Relaxed point defects in TaGeIr (F-43m)

Each is one defect in a periodic cell, named by the atoms that it adds and removes. Nearby atoms may have rearranged, and its site needn't be the most stable one. Unless it was free, the lattice is the bulk crystal's, which may come from another functional.

Ir in place of one Ta atom (Ge16Ir17Ta15, charge +3, atomic moments summing to 0.9 μB), loosely relaxed in r2SCAN:
48
Lattice="-5.9837 5.9837 -5.9837 5.9837 5.9837 -5.9837 -5.9837 -5.9837 -5.9837" pbc="T T T"
Ir -7.424 4.535 -16.471
Ta -5.968 3.017 -14.933
Ir -7.452 1.511 -13.47
Ir -1.538 7.469 -13.494
Ir -4.469 4.482 -13.446
Ge -8.958 0.012 -11.954
Ta -9.001 2.959 -12.008
Ge -5.977 2.996 -11.951
Ge -2.998 5.993 -11.953
Ta -2.986 8.973 -12.008
Ge -3.129 0.041 -11.925
Ta -2.96 3.011 -11.947
Ge 0.014 3.056 -11.947
Ir -7.45 -1.502 -10.457
Ir 1.433 1.443 -10.524
Ir -1.505 4.504 -10.459
Ir -4.454 7.51 -10.451
Ir -4.481 1.52 -10.449
Ge -5.935 6.002 -9.112
Ta -5.967 -2.966 -8.951
Ge -2.942 -2.943 -8.984
Ta -8.999 -0.038 -9.008
Ge -5.976 0.015 -8.969
Ta -2.96 0.021 -8.958
Ge 2.921 2.932 -9.034
Ta -6.038 2.99 -8.979
Ta -0.045 2.97 -8.999
Ge 0.009 5.993 -8.976
Ge -8.925 -3 -8.925
Ge 0.013 0.019 -8.913
Ge -3.009 3.028 -8.939
Ta -2.964 5.998 -8.941
Ir -4.468 -1.476 -7.486
Ir -1.505 1.509 -7.467
Ir -4.476 4.506 -7.461
Ir 1.475 4.459 -7.508
Ir -7.422 -4.498 -7.429
Ir 5.044 5.072 -6.9
Ta -5.986 -0.002 -5.987
Ge -2.997 0.012 -5.974
Ta -0.004 -0.004 -5.99
Ge -5.936 2.858 -5.964
Ta -2.961 3.027 -5.97
Ge 0.01 2.988 -5.971
Ta -0.011 5.982 -5.987
Ir -1.539 -1.527 -4.501
Ir -4.452 1.518 -4.456
Ta -2.984 -0.043 -2.993

Ir in place of one Ta atom (Ge16Ir17Ta15, charge -5, atomic moments summing to 0.8 μB), loosely relaxed in r2SCAN:
48
Lattice="-5.9837 5.9837 -5.9837 5.9837 5.9837 -5.9837 -5.9837 -5.9837 -5.9837" pbc="T T T"
Ir -7.564 4.402 -16.285
Ta -5.986 2.998 -14.954
Ge -3.022 3.027 -14.988
Ir -4.499 4.502 -13.462
Ge -9.105 0.006 -11.958
Ta -5.991 0.003 -11.966
Ge 0.007 2.866 -11.95
Ta -8.984 2.978 -11.971
Ge -5.979 2.995 -11.966
Ta -2.984 3.01 -11.976
Ge -2.989 5.989 -11.962
Ta -2.939 9.006 -11.994
Ge -3.014 0.079 -11.908
Ir -4.506 1.514 -10.452
Ir -7.474 4.492 -10.512
Ir -1.481 4.493 -10.477
Ir -4.481 7.484 -10.483
Ir -10.368 1.588 -10.382
Ge 0.011 0.018 -9.094
Ta -5.982 -2.991 -8.975
Ta -8.983 -0.001 -8.991
Ge -5.978 -0.002 -8.969
Ta -2.985 -0.008 -8.958
Ta -6.021 3.007 -8.967
Ge -2.957 2.969 -8.998
Ta 0.009 2.984 -8.985
Ge 3.014 3.015 -8.951
Ta -2.987 5.981 -8.97
Ge 0.013 5.99 -8.968
Ge -3.022 -3.021 -8.94
Ge -5.944 5.987 -8.948
Ir -7.563 -4.327 -7.571
Ir -4.354 4.404 -7.569
Ir -4.501 -1.494 -7.463
Ir -7.475 1.456 -7.48
Ir -1.482 1.493 -7.475
Ir 1.473 4.491 -7.479
Ir -1.488 7.462 -7.466
Ir 5.022 5.089 -6.851
Ta -5.976 -0.012 -5.977
Ge -2.99 0.005 -5.978
Ta 0.009 0.009 -5.997
Ge -5.929 2.999 -5.986
Ta -2.983 3.003 -5.99
Ge 0.017 2.995 -5.977
Ir -4.48 1.489 -4.481
Ir -1.486 4.5 -4.506
Ta -2.946 -0.025 -2.973

Ge in place of one Ir atom (Ge17Ir15Ta16, charge +1), relaxed in r2SCAN:
48
Lattice="-5.9837 5.9837 -5.9837 5.9837 5.9837 -5.9837 -5.9837 -5.9837 -5.9837" pbc="T T T"
Ge -6.008 5.855 -14.955
Ir -4.478 4.43 -13.478
Ge -5.964 2.969 -11.959
Ta -2.996 2.972 -11.956
Ta -5.958 5.968 -11.986
Ge -3.005 5.967 -12.017
Ta -3.005 8.949 -11.97
Ge -0.02 8.942 -11.986
Ta -11.77 0.002 -11.775
Ir -4.489 1.474 -10.476
Ir -1.514 4.51 -10.479
Ir -4.488 7.451 -10.478
Ir -1.495 10.403 -10.482
Ta -9.17 0.007 -9.172
Ge -6.037 -0.018 -8.988
Ta -2.99 -0.026 -9.007
Ta -5.98 2.971 -8.994
Ge -3.006 2.967 -8.985
Ta -3.018 5.967 -8.968
Ge 0.003 6.003 -8.975
Ge -2.998 8.948 -8.995
Ta -0.006 8.914 -8.972
Ta -0.087 3.134 -8.889
Ge -5.97 5.968 -8.92
Ir -4.499 -1.477 -7.504
Ir -7.535 1.48 -7.541
Ir -1.479 1.463 -7.51
Ir -4.496 4.429 -7.476
Ir 1.502 4.505 -7.467
Ir -1.514 7.445 -7.458
Ir -7.426 -4.501 -7.426
Ge -6.063 -2.904 -6.066
Ta -2.884 -2.832 -6.1
Ta -6.017 0.027 -6.02
Ge -2.994 0.024 -5.984
Ta -2.986 2.931 -5.997
Ge 0.005 2.964 -5.97
Ge -2.977 5.849 -5.987
Ta -0.004 5.959 -5.962
Ge 3.043 5.966 -5.972
Ge -4.467 -4.007 -4.504
Ir -1.472 -1.469 -4.486
Ir -4.487 1.469 -4.492
Ir -1.498 4.42 -4.488
Ta -2.956 0.026 -2.963
Ge -2.971 2.959 -2.974
Ta 0.011 2.966 -3
Ge -2.91 -2.897 -2.912

Ge in place of one Ir atom (Ge17Ir15Ta16, charge -1), relaxed in r2SCAN:
48
Lattice="-5.9837 5.9837 -5.9837 5.9837 5.9837 -5.9837 -5.9837 -5.9837 -5.9837" pbc="T T T"
Ta -3.237 6.046 -15.101
Ge -2.991 2.985 -14.934
Ge -5.94 5.961 -14.866
Ge -2.935 9.011 -14.871
Ir -1.539 7.465 -13.478
Ir -4.497 4.412 -13.409
Ta -2.984 2.947 -11.963
Ge -5.992 2.95 -11.957
Ge -3 5.958 -12.006
Ta -5.991 5.938 -11.937
Ta -2.969 8.98 -11.941
Ta -11.723 0.066 -11.846
Ir -4.484 1.455 -10.476
Ge 1.45 1.955 -10.455
Ir -7.486 4.459 -10.456
Ir -1.488 4.47 -10.5
Ir -4.481 7.467 -10.479
Ir -1.436 10.466 -10.47
Ge -6.045 -0.015 -8.984
Ta -2.962 -0.018 -8.993
Ta -5.987 2.949 -8.991
Ge -2.988 2.949 -8.989
Ta -2.985 5.947 -9.015
Ge 0.02 5.975 -8.992
Ge -2.968 8.965 -9.011
Ta 0.02 8.955 -8.979
Ge -5.975 5.957 -8.946
Ta -0.078 3.086 -8.828
Ir -4.49 -1.494 -7.526
Ir -4.474 4.419 -7.544
Ir -1.471 7.442 -7.53
Ir -1.519 1.457 -7.433
Ir 1.514 4.494 -7.442
Ge -6.047 -2.942 -6.1
Ta -2.952 -2.933 -6.111
Ge -3.023 5.957 -6.068
Ta -5.999 0.004 -6.018
Ge -3.005 -0.019 -5.969
Ge -5.979 2.986 -6.013
Ta -3.011 2.973 -5.99
Ta -0.022 5.968 -5.977
Ge 3.065 5.972 -5.978
Ge -0.011 2.978 -5.945
Ir -4.486 1.469 -4.494
Ir -1.542 4.477 -4.501
Ta -2.969 -0.003 -2.975
Ta -0.009 2.992 -3.037
Ir -1.453 1.484 -1.502

Ge in place of one Ir atom (Ge17Ir15Ta16, charge -3), relaxed in r2SCAN:
48
Lattice="-5.9837 5.9837 -5.9837 5.9837 5.9837 -5.9837 -5.9837 -5.9837 -5.9837" pbc="T T T"
Ge -2.992 3.066 -14.952
Ge -8.975 2.99 -14.878
Ir -4.519 4.519 -13.493
Ge -5.999 3.006 -11.975
Ta -3.008 3.013 -11.99
Ge -0.076 3.064 -12.035
Ta -5.978 5.978 -11.95
Ge -2.993 5.985 -12.037
Ta -2.97 8.974 -11.958
Ta -5.988 0.015 -11.946
Ge -2.959 0.022 -11.937
Ta -9.052 2.692 -11.684
Ir -4.455 1.493 -10.469
Ge 0.98 1.489 -10.469
Ir -7.448 4.491 -10.457
Ir -1.501 4.512 -10.49
Ir -4.463 7.471 -10.466
Ir -1.501 10.442 -10.452
Ta -9.055 0.283 -9.272
Ge -6.001 -0.016 -8.954
Ta -5.992 2.967 -8.994
Ge -2.959 2.965 -8.993
Ge -5.974 5.971 -8.989
Ta -2.971 5.977 -8.979
Ge 0.018 6.001 -8.963
Ta 0.009 8.962 -8.977
Ge -0.082 -0.079 -8.889
Ta -3.008 -0.028 -8.949
Ge 2.947 3.022 -8.933
Ta -0.019 3.084 -8.875
Ir -4.471 4.41 -7.55
Ir -7.447 1.504 -7.468
Ir -1.458 7.469 -7.493
Ir -4.518 -1.528 -7.446
Ir -1.502 1.472 -7.448
Ir 1.519 4.557 -7.402
Ta -6.006 5.878 -6.082
Ge -2.994 -0.077 -5.972
Ta -5.977 0.011 -5.982
Ge -5.973 2.968 -5.985
Ta -2.971 2.982 -5.983
Ge 0.019 2.993 -5.956
Ge -3.018 5.936 -6.021
Ir -4.463 1.495 -4.486
Ir -1.458 4.468 -4.493
Ta -2.971 0.001 -2.987
Ta 0.009 2.984 -3.003
Ir -1.503 1.51 -1.521

Ge in place of one Ir atom (Ge17Ir15Ta16, charge -5), relaxed in r2SCAN:
48
Lattice="-5.9837 5.9837 -5.9837 5.9837 5.9837 -5.9837 -5.9837 -5.9837 -5.9837" pbc="T T T"
Ir -7.409 4.476 -16.441
Ge -2.997 2.997 -14.921
Ge -5.856 5.918 -14.891
Ta -3.121 5.964 -14.95
Ir -1.566 7.497 -13.46
Ir -4.516 4.348 -13.33
Ge -3 5.946 -11.971
Ta -6.055 0.034 -11.938
Ge -2.898 0.039 -11.929
Ge -6.073 2.95 -11.929
Ta -2.917 2.954 -11.937
Ta -5.997 5.936 -11.932
Ir -4.486 1.494 -10.479
Ge 1.489 1.497 -10.465
Ir -1.429 4.5 -10.498
Ir -4.486 7.478 -10.473
Ge -2.995 -2.952 -8.971
Ge -6.07 0.042 -9.019
Ta -2.914 0.035 -9.019
Ge -2.904 2.948 -9.02
Ta -6.061 2.952 -9.02
Ta 0.125 3.012 -8.961
Ge -5.978 5.943 -8.973
Ta -2.981 5.938 -9.02
Ge 2.863 3.053 -8.915
Ge 0.009 5.98 -8.938
Ta 3.008 6.021 -8.937
Ta -0.012 8.934 -8.938
Ir -4.512 -1.357 -7.623
Ir -4.463 4.345 -7.624
Ir -7.411 -4.469 -7.496
Ir -1.426 1.474 -7.474
Ir -1.56 7.456 -7.497
Ir 1.529 4.623 -7.347
Ta -3.128 -2.982 -6.003
Ge -5.854 -2.921 -6.048
Ta -5.995 0.039 -6.035
Ge -2.997 -0.003 -6.023
Ge -5.978 2.994 -6.024
Ta -2.98 2.95 -6.034
Ge 0.011 3.029 -5.987
Ge -3.12 5.914 -6.049
Ta -5.847 5.967 -6.005
Ta 3.008 3.034 -5.95
Ir -1.565 -1.489 -4.475
Ir -4.487 1.495 -4.491
Ir -1.559 4.472 -4.514
Ta -0.009 3.033 -3.036

Ge in place of one Ir atom (Ge17Ir15Ta16, charge -2, atomic moments summing to 0.7 μB), loosely relaxed in r2SCAN:
48
Lattice="-5.9837 5.9837 -5.9837 5.9837 5.9837 -5.9837 -5.9837 -5.9837 -5.9837" pbc="T T T"
Ge -2.993 3.066 -14.955
Ge -8.977 2.986 -14.877
Ir -4.516 4.527 -13.502
Ge -5.989 3.009 -11.981
Ta -3.018 3.017 -11.996
Ge -0.087 3.066 -12.038
Ta -5.977 5.983 -11.953
Ge -2.993 5.987 -12.038
Ta -2.971 8.969 -11.956
Ta -5.977 0.012 -11.949
Ge -2.971 0.021 -11.938
Ta -9.02 2.679 -11.67
Ir -4.461 1.492 -10.469
Ge 0.975 1.49 -10.469
Ir -7.447 4.482 -10.466
Ir -1.505 4.508 -10.486
Ir -4.466 7.472 -10.468
Ir -1.506 10.444 -10.455
Ta -9.025 0.297 -9.281
Ta -5.979 2.97 -8.99
Ge -2.971 2.965 -8.993
Ge -5.972 5.971 -8.993
Ta -2.972 5.983 -8.983
Ge 0.017 6.003 -8.963
Ta 0.009 8.962 -8.981
Ge -0.091 -0.078 -8.892
Ge -5.992 -0.02 -8.95
Ta -3.017 -0.034 -8.944
Ge 2.984 3.04 -8.913
Ta -0.056 3.09 -8.867
Ir -7.445 1.496 -7.475
Ir -1.506 1.475 -7.451
Ir -4.47 4.423 -7.538
Ir -1.46 7.475 -7.485
Ir -4.515 -1.539 -7.438
Ir 1.516 4.548 -7.412
Ta -6.044 5.873 -6.088
Ge -2.994 -0.08 -5.97
Ta -5.976 0.008 -5.977
Ge -5.972 2.964 -5.985
Ta -2.972 2.981 -5.977
Ge 0.017 2.994 -5.953
Ge -2.982 5.923 -6.037
Ir -4.466 1.493 -4.486
Ir -1.46 4.477 -4.486
Ta -2.971 0.003 -2.992
Ta 0.008 2.98 -3.001
Ir -1.507 1.506 -1.518

One interstitial Ta atom (Ge36Ir36Ta37, charge +5), relaxed in r2SCAN:
109
Lattice="0 -5.9837 11.9674 11.9674 0 5.9837 -5.9837 11.9674 0" pbc="T T T"
Ir 1.492 1.499 1.489
Ir -1.492 4.487 1.496
Ge 0.005 -0.003 2.959
Ta 3.007 0.002 2.976
Ta -0.002 2.981 2.969
Ge 2.988 2.984 2.988
Ta -2.986 5.996 2.986
Ge -0.011 5.985 2.999
Ta 2.979 5.976 3
Ge -2.975 8.962 2.989
Ta 0.004 8.976 3.002
Ge 0.001 11.962 2.997
Ir 1.523 -1.517 4.462
Ir -1.495 1.501 4.517
Ir 4.482 1.497 4.491
Ir 1.498 4.492 4.484
Ir -1.488 7.477 4.5
Ir 4.482 7.477 4.485
Ir 1.497 10.472 4.489
Ta 0.094 -0.088 5.894
Ge 0.056 3.062 5.923
Ge 3.026 -0.003 5.982
Ta 5.995 -0.003 5.984
Ge 8.979 -0.004 5.973
Ta 3.007 2.98 5.993
Ge 5.979 2.974 5.997
Ta 8.981 2.974 5.987
Ge -2.994 6.012 5.985
Ta 0.001 6.006 5.999
Ge 2.987 5.987 5.994
Ta 5.968 5.983 5.994
Ge 8.971 5.976 6.012
Ta -2.97 8.972 5.99
Ge 0.004 8.987 5.99
Ta 2.993 8.977 5.983
Ge 5.979 8.968 5.979
Ir 4.492 -1.483 7.488
Ta -1.496 1.491 7.477
Ir 1.465 1.495 7.481
Ir 7.491 1.492 7.484
Ir -1.494 4.464 7.486
Ir 4.479 4.482 7.478
Ir -4.484 7.483 7.485
Ir 1.495 7.489 7.484
Ir 7.486 7.484 7.47
Ir 4.49 10.477 7.476
Ge 8.974 2.995 8.948
Ta -0.005 -3.014 8.968
Ge 2.995 -2.983 8.969
Ta 5.993 -2.977 8.985
Ge 0.06 -0.063 9.043
Ta 3.013 0.007 8.971
Ge 5.991 0.011 8.976
Ta 8.991 0.003 8.955
Ge 3.014 2.994 8.984
Ta 5.977 2.988 8.965
Ge -3.054 3.059 9.036
Ta -2.98 6.008 8.975
Ge 0.001 6.023 8.982
Ta 3.001 6 8.976
Ge 5.971 5.996 8.961
Ge 3 8.98 8.972
Ta 5.986 8.968 8.959
Ta 0.087 3.082 9.067
Ir -1.497 1.495 10.442
Ir 7.455 4.516 10.447
Ir 1.5 -1.499 10.476
Ir 7.477 -1.497 10.472
Ir 4.487 1.493 10.476
Ir -4.491 4.495 10.474
Ir 1.519 4.518 10.499
Ir -1.498 7.492 10.47
Ir 4.49 7.49 10.474
Ge 8.913 -0.065 11.908
Ta 8.888 3.082 11.882
Ge -0.009 -2.998 11.96
Ta 2.986 -2.986 11.963
Ge 5.977 -2.989 11.977
Ta 8.981 -3.014 11.978
Ta -0.007 0.004 11.988
Ge 2.982 0.007 11.973
Ta 5.961 0.005 11.981
Ta -2.98 2.985 11.983
Ge 0.002 2.992 12
Ta 2.994 2.988 11.986
Ge 5.952 2.995 11.965
Ta -5.976 5.975 11.954
Ge -2.984 5.988 11.967
Ta -0.003 6.001 11.98
Ge 3.002 5.992 11.985
Ta 5.973 5.992 11.972
Ge 5.99 8.951 11.965
Ir 7.477 -4.481 13.469
Ir 4.48 -1.49 13.46
Ir 10.474 -1.465 13.465
Ir 1.487 1.491 13.466
Ir 7.507 1.5 13.463
Ir -1.496 4.485 13.459
Ir 4.49 4.482 13.469
Ge 5.981 5.977 14.95
Ta 5.966 -3.003 14.958
Ge 8.972 -3.023 14.962
Ta 8.886 -0.087 15.049
Ge 5.948 -0.007 14.963
Ge 2.98 2.987 14.963
Ta 5.96 2.979 14.958
Ta 2.99 5.975 14.964
Ir 10.478 -4.488 16.447
Ir 7.453 -1.519 16.479

One interstitial Ir atom (Ge36Ir37Ta36, charge +3), relaxed in r2SCAN:
109
Lattice="0 -5.9837 11.9674 11.9674 0 5.9837 -5.9837 11.9674 0" pbc="T T T"
Ge -2.991 5.981 0
Ir 1.49 1.498 1.508
Ir -1.496 4.489 1.494
Ge -0.003 -0.001 2.988
Ta 3.005 -0.008 2.979
Ta 0.002 2.994 2.99
Ge 2.996 2.992 2.987
Ta -2.992 5.992 2.978
Ge 0.001 5.988 2.984
Ge -2.973 8.959 2.975
Ta 0.004 8.972 2.991
Ge 0.002 11.964 2.993
Ir 1.525 -1.527 4.457
Ir -1.497 1.498 4.541
Ir 4.478 1.489 4.492
Ir 1.516 4.508 4.464
Ir -1.49 7.469 4.492
Ir 4.495 7.486 4.48
Ir 1.497 10.472 4.488
Ta 0.071 -0.074 5.911
Ge 0.07 3.065 5.909
Ge 2.994 -0.002 5.983
Ta 5.985 -0.004 5.986
Ge 8.973 -0.001 5.981
Ta 11.955 0.013 5.996
Ta 2.99 2.989 5.979
Ge 5.966 2.971 6
Ta 8.972 2.979 5.995
Ge -2.993 5.99 5.983
Ta 0.007 5.984 5.981
Ge 2.993 5.99 5.979
Ta 5.968 5.979 5.99
Ge -5.981 8.972 5.986
Ta -2.978 8.963 5.979
Ge -0.001 8.978 5.981
Ta 2.993 8.974 5.984
Ge 5.975 8.979 5.985
Ir 4.477 -1.489 7.477
Ir -1.495 1.496 7.479
Ir 1.441 1.496 7.48
Ir 7.485 1.491 7.492
Ir -1.496 4.439 7.478
Ir 4.469 4.482 7.48
Ir -4.486 7.482 7.481
Ir 1.489 7.474 7.475
Ir 7.486 7.481 7.461
Ir 4.483 10.479 7.486
Ta 0.006 -2.996 8.98
Ge 2.995 -2.996 8.976
Ge 0.072 -0.075 9.05
Ta 2.995 -0.003 8.979
Ge 5.976 -0.003 8.971
Ta 8.974 -0.006 8.977
Ge 2.993 2.987 8.977
Ta 5.972 2.992 8.967
Ge 8.976 2.991 8.969
Ge -3.064 3.066 9.046
Ta 0.074 3.065 9.047
Ta -2.993 5.986 8.977
Ge 0 5.988 8.974
Ta 3.001 5.999 8.98
Ge 5.965 5.999 8.958
Ta -0.011 8.964 8.963
Ge 2.986 8.972 8.968
Ta 5.988 8.967 8.959
Ir -1.496 1.497 10.413
Ir 7.45 4.519 10.441
Ir 1.518 -1.515 10.494
Ir 7.458 -1.515 10.454
Ir 4.488 1.497 10.472
Ir -4.506 4.513 10.491
Ir 1.527 4.519 10.5
Ir -1.496 7.469 10.465
Ir 4.488 7.499 10.478
Ge 8.903 -0.075 11.897
Ta 8.905 3.065 11.897
Ge 0 -2.996 11.971
Ta 3.007 -3.007 11.982
Ge 5.979 -2.999 11.966
Ta 8.975 -2.99 11.971
Ta 0.003 -0.004 11.968
Ge 2.995 -0.001 11.971
Ta 5.984 -0.002 11.965
Ta -2.99 2.995 11.964
Ge 0 2.989 11.969
Ta 3.005 2.994 11.98
Ge 5.977 2.991 11.967
Ge -2.993 5.987 11.973
Ta 0.009 5.995 11.98
Ge 3.007 5.998 11.986
Ta 5.976 5.996 11.967
Ir 7.486 -4.475 13.471
Ir 4.5 -1.488 13.462
Ir 10.476 -1.443 13.468
Ir 1.49 1.5 13.452
Ir 7.532 1.498 13.461
Ir -1.487 4.483 13.451
Ir 4.501 4.484 13.469
Ta 3.005 0.014 14.945
Ta 5.972 -3.005 14.966
Ge 8.975 -2.997 14.962
Ta 8.903 -0.073 15.029
Ge 5.978 0 14.959
Ge 2.988 2.993 14.959
Ta 5.986 2.994 14.963
Ta 2.996 5.982 14.963
Ge 5.978 5.99 14.961
Ir 10.47 -4.476 16.451
Ir 7.449 -1.525 16.485

One interstitial Ir atom (Ge36Ir37Ta36, charge +4, atomic moments summing to 0.8 μB), relaxed in r2SCAN:
109
Lattice="0 -5.9837 11.9674 11.9674 0 5.9837 -5.9837 11.9674 0" pbc="T T T"
Ir 1.49 1.502 1.505
Ir -1.496 4.489 1.496
Ge 0 0.001 2.983
Ta 3.007 -0.007 2.976
Ta 0 2.992 2.989
Ge 2.996 2.991 2.989
Ta -2.992 5.992 2.981
Ge -0.003 5.99 2.988
Ge -2.971 8.958 2.976
Ta 0.005 8.973 2.994
Ge 0.002 11.963 2.994
Ir 1.528 -1.527 4.454
Ir -1.498 1.497 4.542
Ir 4.479 1.489 4.493
Ir 1.513 4.507 4.468
Ir -1.489 7.468 4.495
Ir 4.496 7.483 4.479
Ir 1.499 10.472 4.488
Ta 0.076 -0.077 5.905
Ge 0.065 3.065 5.909
Ge 2.997 -0.001 5.98
Ta 5.989 -0.005 5.985
Ge 8.974 0 5.978
Ta 11.958 0.01 5.994
Ta 2.99 2.989 5.98
Ge 5.965 2.97 6
Ta 8.973 2.979 5.995
Ge -2.992 5.99 5.986
Ta 0.004 5.984 5.986
Ge 2.993 5.991 5.982
Ta 5.966 5.977 5.993
Ge 8.973 5.981 5.987
Ge -5.979 8.969 5.984
Ta -2.977 8.963 5.979
Ge 0 8.979 5.983
Ta 2.994 8.974 5.984
Ge 5.976 8.98 5.984
Ir 4.48 -1.487 7.479
Ir -1.49 1.484 7.482
Ir 1.44 1.495 7.48
Ir 7.489 1.491 7.491
Ir -1.496 4.435 7.481
Ir 4.469 4.479 7.482
Ir -4.487 7.48 7.481
Ir 1.488 7.475 7.478
Ir 7.484 7.479 7.462
Ir 4.485 10.479 7.485
Ta 0 -3.006 8.973
Ge 2.993 -2.995 8.97
Ge 0.066 -0.065 9.047
Ta 3.001 0.003 8.973
Ge 5.98 0.002 8.971
Ta 8.978 -0.006 8.974
Ge 2.996 2.99 8.979
Ta 5.974 2.991 8.968
Ge 8.976 2.992 8.967
Ge -3.064 3.066 9.046
Ta 0.076 3.066 9.05
Ta -2.99 5.987 8.977
Ge -0.001 5.989 8.977
Ta 3 5.998 8.982
Ge 5.965 5.999 8.96
Ta -0.008 8.968 8.966
Ge 2.989 8.973 8.969
Ta 5.99 8.967 8.959
Ir -1.496 1.495 10.413
Ir 7.452 4.517 10.444
Ir 1.513 -1.513 10.488
Ir 7.462 -1.514 10.457
Ir 4.488 1.495 10.471
Ir -4.503 4.512 10.49
Ir 1.526 4.518 10.5
Ir -1.497 7.474 10.465
Ir 4.488 7.498 10.478
Ge 8.906 -0.068 11.896
Ta 8.905 3.064 11.898
Ge -0.006 -2.995 11.969
Ta 3 -2.999 11.976
Ge 5.979 -2.997 11.969
Ta 8.976 -2.997 11.974
Ta -0.003 0.001 11.976
Ge 2.991 0.007 11.97
Ta 5.98 -0.001 11.967
Ta -2.991 2.995 11.966
Ge 0 2.991 11.972
Ta 3.004 2.994 11.981
Ge 5.975 2.991 11.967
Ge -2.991 5.989 11.972
Ta 0.008 5.996 11.979
Ge 3.006 5.995 11.987
Ta 5.975 5.994 11.968
Ir 7.484 -4.477 13.471
Ir 4.495 -1.488 13.46
Ir 10.476 -1.446 13.468
Ir 1.487 1.498 13.454
Ir 7.533 1.495 13.461
Ir -1.486 4.483 13.451
Ir 4.501 4.481 13.469
Ta 5.97 -3.007 14.964
Ge 8.974 -3.001 14.963
Ta 8.896 -0.076 15.032
Ta 3 0.012 14.95
Ge 5.973 0.002 14.96
Ge 2.988 2.993 14.96
Ta 5.987 2.993 14.964
Ta 2.996 5.98 14.962
Ge 5.979 5.985 14.96
Ir 10.472 -4.478 16.449
Ir 7.448 -1.527 16.485

One interstitial Ta atom (Ge36Ir36Ta37, charge +4, atomic moments summing to 0.8 μB), relaxed in r2SCAN:
109
Lattice="0 -5.9837 11.9674 11.9674 0 5.9837 -5.9837 11.9674 0" pbc="T T T"
Ir 1.492 1.497 1.489
Ir -1.493 4.485 1.495
Ge 0 -0.004 2.96
Ta 3.006 -0.001 2.973
Ta -0.002 2.98 2.97
Ge 2.988 2.984 2.987
Ta -2.989 5.993 2.983
Ge -0.009 5.984 2.994
Ta 2.982 5.977 2.994
Ge -2.977 8.962 2.984
Ta 0.004 8.975 2.996
Ge 0.001 11.963 2.994
Ir 1.523 -1.519 4.458
Ir -1.5 1.493 4.511
Ir 4.482 1.495 4.488
Ir 1.501 4.493 4.48
Ir -1.49 7.477 4.493
Ir 4.482 7.477 4.483
Ir 1.495 10.472 4.486
Ta 0.084 -0.09 5.892
Ge 0.052 3.056 5.904
Ge 3.022 -0.006 5.977
Ta 5.992 -0.005 5.982
Ge 8.976 -0.005 5.976
Ta 3.005 2.978 5.991
Ge 5.975 2.973 5.996
Ta 8.978 2.973 5.99
Ge -2.999 6.012 5.979
Ta -0.003 6.003 5.994
Ge 2.986 5.985 5.99
Ta 5.965 5.982 5.993
Ge 8.969 5.973 6.011
Ta -2.974 8.969 5.984
Ge 0.002 8.983 5.983
Ta 2.99 8.974 5.981
Ge 5.978 8.968 5.977
Ir 4.487 -1.489 7.48
Ta -1.47 1.518 7.504
Ir 1.469 1.482 7.468
Ir 7.485 1.491 7.484
Ir -1.506 4.47 7.471
Ir 4.475 4.48 7.477
Ir -4.487 7.483 7.483
Ir 1.49 7.482 7.477
Ir 7.483 7.483 7.468
Ir 4.487 10.474 7.475
Ta -0.005 -3.011 8.97
Ge 2.993 -2.985 8.968
Ta 5.982 -2.991 8.973
Ge 0.056 -0.08 9.038
Ta 3.011 0.006 8.967
Ge 5.984 0.002 8.971
Ta 8.977 -0.008 8.963
Ge 2.999 2.992 8.98
Ta 5.973 2.987 8.964
Ge 8.971 2.991 8.951
Ge -3.069 3.054 9.032
Ta -2.982 6.005 8.969
Ge -0.001 6.004 8.977
Ta 3 6 8.979
Ge 5.967 5.997 8.96
Ge 2.991 8.976 8.967
Ta 5.983 8.968 8.957
Ta 0.086 3.082 9.064
Ir -1.507 1.483 10.446
Ir 7.45 4.518 10.442
Ir 1.503 -1.5 10.479
Ir 7.465 -1.507 10.46
Ir 4.486 1.494 10.47
Ir -4.492 4.496 10.476
Ir 1.538 4.535 10.515
Ir -1.502 7.484 10.465
Ir 4.49 7.496 10.472
Ge 8.913 -0.065 11.904
Ta 8.888 3.075 11.88
Ge -0.008 -2.998 11.961
Ta 2.988 -2.99 11.963
Ge 5.974 -2.993 11.969
Ta 8.971 -3.001 11.969
Ta -0.007 0.003 11.986
Ge 2.987 0.007 11.97
Ta 5.97 -0.004 11.968
Ta -2.979 2.982 11.981
Ge 0.001 2.99 11.982
Ta 2.998 2.993 11.983
Ge 5.956 2.991 11.964
Ge -2.985 5.985 11.965
Ta 0.003 6 11.98
Ge 3.008 6.003 11.991
Ta 5.971 5.993 11.969
Ge 5.986 8.954 11.965
Ir 7.477 -4.476 13.471
Ir 4.482 -1.492 13.46
Ir 10.468 -1.47 13.46
Ir 1.487 1.492 13.462
Ir 7.503 1.492 13.459
Ir -1.494 4.483 13.456
Ir 4.493 4.483 13.472
Ta 5.966 -3.003 14.957
Ge 8.973 -3.019 14.961
Ta 8.885 -0.089 15.041
Ge 5.951 -0.007 14.959
Ge 2.981 2.987 14.96
Ta 5.963 2.978 14.958
Ta 2.99 5.978 14.962
Ge 5.981 5.979 14.951
Ir 10.476 -4.488 16.449
Ir 7.451 -1.522 16.481
Ta 5.987 5.975 17.941
